Relaxed structures: I41/amd HfSiO4(110) on Cmc21 Al4CO4(010)

2 cells of HfSiO4(110) on 1 of Al4CO4(010), with [001] along [100]; the film is strained by −2.1% and −3.9% in the plane and +3.5% along its normal. The learned potential PET-MAD placed the film on the substrate, for up to three pairs of terminations. DFT then relaxed up to 6 Å on each side of the interface, with the rest of the substrate held and the rest of the film rigid, and the same atoms of each slab alone.

The interface (40 Al, 10 C, 16 Hf, 104 O and 16 Si atoms), relaxed in r2SCAN+rVV10:
186
Lattice="5.7319 0 0 0 9.0732 0 0 0 56" pbc="T T F"
O 2.862 0.694 7.553
C 5.728 2.744 8.066
Al 1.529 1.727 8.331
Al 4.195 1.728 8.331
Al 2.863 8.577 9.007
O 2.862 2.646 9.162
O 1.36 0.247 9.433
O 4.367 0.248 9.433
Al 0.001 4.031 9.373
O 2.864 7.087 9.983
O 1.375 4.737 10.274
O 4.356 4.735 10.275
Al 5.729 9.025 10.442
Al 2.865 3.7 10.551
Al 1.549 6.362 11.058
Al 4.18 6.361 11.058
O 5.731 1.394 11.493
C 5.729 7.387 11.458
C 2.865 2.945 12.345
O 2.864 5.92 12.266
Al 1.32 1.898 12.637
Al 4.411 1.9 12.638
Al 0 8.337 13.158
O 1.462 0.299 13.461
O 4.27 0.299 13.461
O 0 2.708 13.525
Al 2.866 4.527 13.503
O 0 7.245 14.518
Al 2.866 9.064 14.54
O 1.462 4.835 14.582
O 4.27 4.835 14.582
Al 0 3.8 14.885
Al 1.311 6.432 15.423
Al 4.421 6.432 15.423
O 2.866 1.405 15.67
C 2.866 7.48 15.678
C 0 2.943 16.615
O 0 5.942 16.623
Al 1.555 1.895 16.871
Al 4.177 1.895 16.871
Al 2.866 8.337 17.408
O 1.404 0.299 17.711
O 4.327 0.299 17.711
O 2.866 2.708 17.775
Al 0 4.527 17.753
O 1.404 4.835 18.832
O 4.327 4.835 18.832
O 2.866 7.245 18.768
Al 0 9.064 18.79
Al 2.866 3.8 19.135
Al 1.555 6.432 19.673
Al 4.177 6.432 19.673
O 0 1.405 19.92
C 0 7.48 19.928
C 2.866 2.943 20.865
O 2.866 5.942 20.873
Al 1.311 1.895 21.121
Al 4.421 1.895 21.121
Al 0 8.337 21.658
O 1.462 0.299 21.962
O 4.27 0.299 21.962
O 0 2.708 22.025
Al 2.866 4.527 22.003
O 0 7.245 23.018
Al 2.866 9.064 23.04
O 1.462 4.835 23.082
O 4.27 4.835 23.082
Al 0.005 3.781 23.386
Al 1.306 6.431 23.926
Al 4.4 6.438 23.889
C 2.86 7.484 24.205
O 2.906 1.389 24.257
C 0.033 2.859 25.101
O 5.683 5.957 25.062
Al 1.593 1.822 25.47
Al 4.221 1.821 25.469
Al 2.975 8.201 26.017
Al 5.722 4.512 26.117
O 1.482 0.191 26.267
O 4.444 0.201 26.269
O 2.905 2.551 26.521
O 1.499 4.925 26.867
Al 0.105 8.585 27.136
O 4.436 4.758 27.243
Al 2.87 4.043 27.446
O 3.119 7.112 27.37
Al 1.687 6.315 28.029
C 0.209 7.325 28.489
Al 4.352 6.181 28.591
O 2.699 5.143 28.99
O 1.429 3.067 29.729
O 1.794 0.157 29.842
O 4.89 4.733 29.803
O 3.907 7.357 29.968
Si 0.252 3.807 30.551
Hf 0.117 8.27 30.631
Si 2.909 8.418 30.642
Hf 3.054 3.941 30.758
O 4.062 0.237 31.372
O 4.875 2.908 31.356
O 1.174 4.692 31.565
O 1.93 7.537 31.606
O 0.519 0.712 32.196
O 2.647 2.446 32.194
O 5.464 6.954 32.205
O 3.397 5.254 32.251
Si 1.581 1.573 33.035
Hf 4.463 1.566 33.025
Hf 1.556 6.118 33.087
Si 4.438 6.127 33.101
O 2.623 0.702 33.9
O 0.55 2.453 33.907
O 5.468 5.269 33.97
O 3.401 6.979 33.961
O 4.843 0.163 34.585
O 4.045 2.996 34.58
O 1.972 4.706 34.603
O 1.174 7.523 34.604
Hf 0.143 3.848 35.464
Si 3.009 3.847 35.472
Si 0.143 8.384 35.472
Hf 3.009 8.384 35.464
O 1.177 0.168 36.351
O 1.975 2.994 36.355
O 4.043 4.705 36.351
O 4.841 7.531 36.355
O 3.409 0.726 36.98
O 5.476 2.436 36.984
O 0.543 5.262 36.98
O 2.61 6.972 36.984
Hf 1.578 1.581 37.871
Si 4.443 1.578 37.863
Si 1.577 6.115 37.863
Hf 4.444 6.118 37.871
O 5.482 0.751 38.761
O 3.404 2.403 38.764
O 2.616 5.288 38.761
O 0.538 6.94 38.764
O 1.97 0.134 39.37
O 1.182 3.02 39.372
O 4.836 4.67 39.37
O 4.048 7.557 39.372
Si 0.143 3.847 40.271
Hf 3.009 3.848 40.262
Hf 0.143 8.384 40.262
Si 3.009 8.384 40.271
O 4.043 0.168 41.15
O 1.177 4.705 41.15
O 4.841 2.994 41.153
O 1.975 7.531 41.153
O 0.543 0.726 41.778
O 2.61 2.436 41.782
O 3.409 5.262 41.778
O 5.476 6.972 41.782
Si 1.577 1.578 42.661
Hf 4.444 1.581 42.67
Hf 1.578 6.118 42.67
Si 4.443 6.115 42.661
O 2.608 0.726 43.547
O 0.545 2.428 43.55
O 5.474 5.263 43.547
O 3.412 6.965 43.55
O 4.836 0.163 44.185
O 4.05 2.993 44.188
O 1.97 4.699 44.185
O 1.184 7.53 44.188
Si 3.01 3.848 45.047
Si 0.144 8.384 45.047
Hf 0.144 3.849 45.091
Hf 3.01 8.386 45.091
O 1.177 0.199 45.903
O 1.976 2.967 45.908
O 4.043 4.736 45.903
O 4.842 7.503 45.908
O 3.495 0.63 46.676
O 5.394 2.535 46.681
O 0.629 5.166 46.676
O 2.528 7.072 46.681
Hf 1.58 1.58 47.362
Hf 4.446 6.117 47.362
Si 4.445 1.581 47.656
Si 1.579 6.118 47.656
O 5.718 0.951 48.453
O 3.171 2.204 48.458
O 2.852 5.488 48.453
O 0.305 6.741 48.458

The strained slab of I41/amd HfSiO4(110) alone (16 Hf, 64 O and 16 Si atoms), relaxed in r2SCAN+rVV10:
96
Lattice="5.7319 0 0 0 9.0732 0 0 0 32" pbc="T T F"
O 1.411 3.196 6.631
O 4.605 4.489 6.626
O 4.277 7.733 6.631
O 1.739 9.025 6.626
Si 0.142 3.846 7.417
Si 3.008 8.383 7.417
Hf 3.008 3.846 7.701
Hf 0.142 8.383 7.701
O 3.962 0.265 8.385
O 4.922 2.899 8.394
O 1.096 4.802 8.385
O 2.056 7.435 8.394
O 0.538 0.698 9.162
O 2.613 2.463 9.166
O 3.404 5.234 9.162
O 5.479 6.999 9.166
Si 1.575 1.578 10.019
Hf 4.441 1.578 9.982
Hf 1.575 6.115 9.982
Si 4.441 6.115 10.019
O 2.613 0.72 10.878
O 0.538 2.431 10.883
O 5.479 5.257 10.878
O 3.404 6.968 10.883
O 4.841 0.159 11.517
O 4.042 2.993 11.52
O 1.975 4.696 11.517
O 1.176 7.529 11.52
Hf 0.142 3.847 12.397
Si 3.009 3.846 12.405
Si 0.143 8.383 12.405
Hf 3.009 8.383 12.397
O 1.176 0.167 13.284
O 1.974 2.993 13.288
O 4.042 4.704 13.284
O 4.84 7.529 13.288
O 3.408 0.725 13.913
O 5.476 2.434 13.916
O 0.542 5.261 13.913
O 2.61 6.971 13.916
Hf 1.577 1.58 14.804
Si 4.442 1.577 14.796
Si 1.576 6.114 14.796
Hf 4.443 6.117 14.804
O 5.481 0.75 15.694
O 3.404 2.402 15.696
O 2.615 5.287 15.694
O 0.537 6.939 15.696
O 1.97 0.133 16.303
O 1.181 3.019 16.305
O 4.835 4.669 16.303
O 4.047 7.556 16.305
Si 0.143 3.846 17.204
Hf 3.009 3.847 17.195
Hf 0.142 8.383 17.195
Si 3.009 8.383 17.204
O 4.042 0.167 18.082
O 4.84 2.993 18.086
O 1.176 4.704 18.082
O 1.974 7.529 18.086
O 0.542 0.725 18.711
O 2.61 2.434 18.715
O 3.408 5.261 18.711
O 5.476 6.971 18.715
Si 1.576 1.577 19.594
Hf 4.443 1.58 19.603
Hf 1.577 6.117 19.603
Si 4.442 6.114 19.594
O 2.608 0.725 20.48
O 0.545 2.427 20.483
O 5.474 5.262 20.48
O 3.411 6.964 20.483
O 4.835 0.162 21.118
O 4.049 2.992 21.121
O 1.969 4.698 21.118
O 1.183 7.529 21.121
Hf 0.143 3.848 22.024
Si 3.009 3.847 21.98
Si 0.143 8.383 21.98
Hf 3.009 8.385 22.024
O 1.177 0.198 22.836
O 1.975 2.966 22.841
O 4.043 4.735 22.836
O 4.841 7.502 22.841
O 3.494 0.629 23.609
O 5.393 2.534 23.613
O 0.628 5.165 23.609
O 2.527 7.071 23.613
Hf 1.58 1.579 24.295
Hf 4.446 6.115 24.295
Si 4.444 1.58 24.588
Si 1.578 6.117 24.588
O 5.717 0.95 25.386
O 3.171 2.203 25.39
O 2.851 5.487 25.386
O 0.305 6.74 25.39
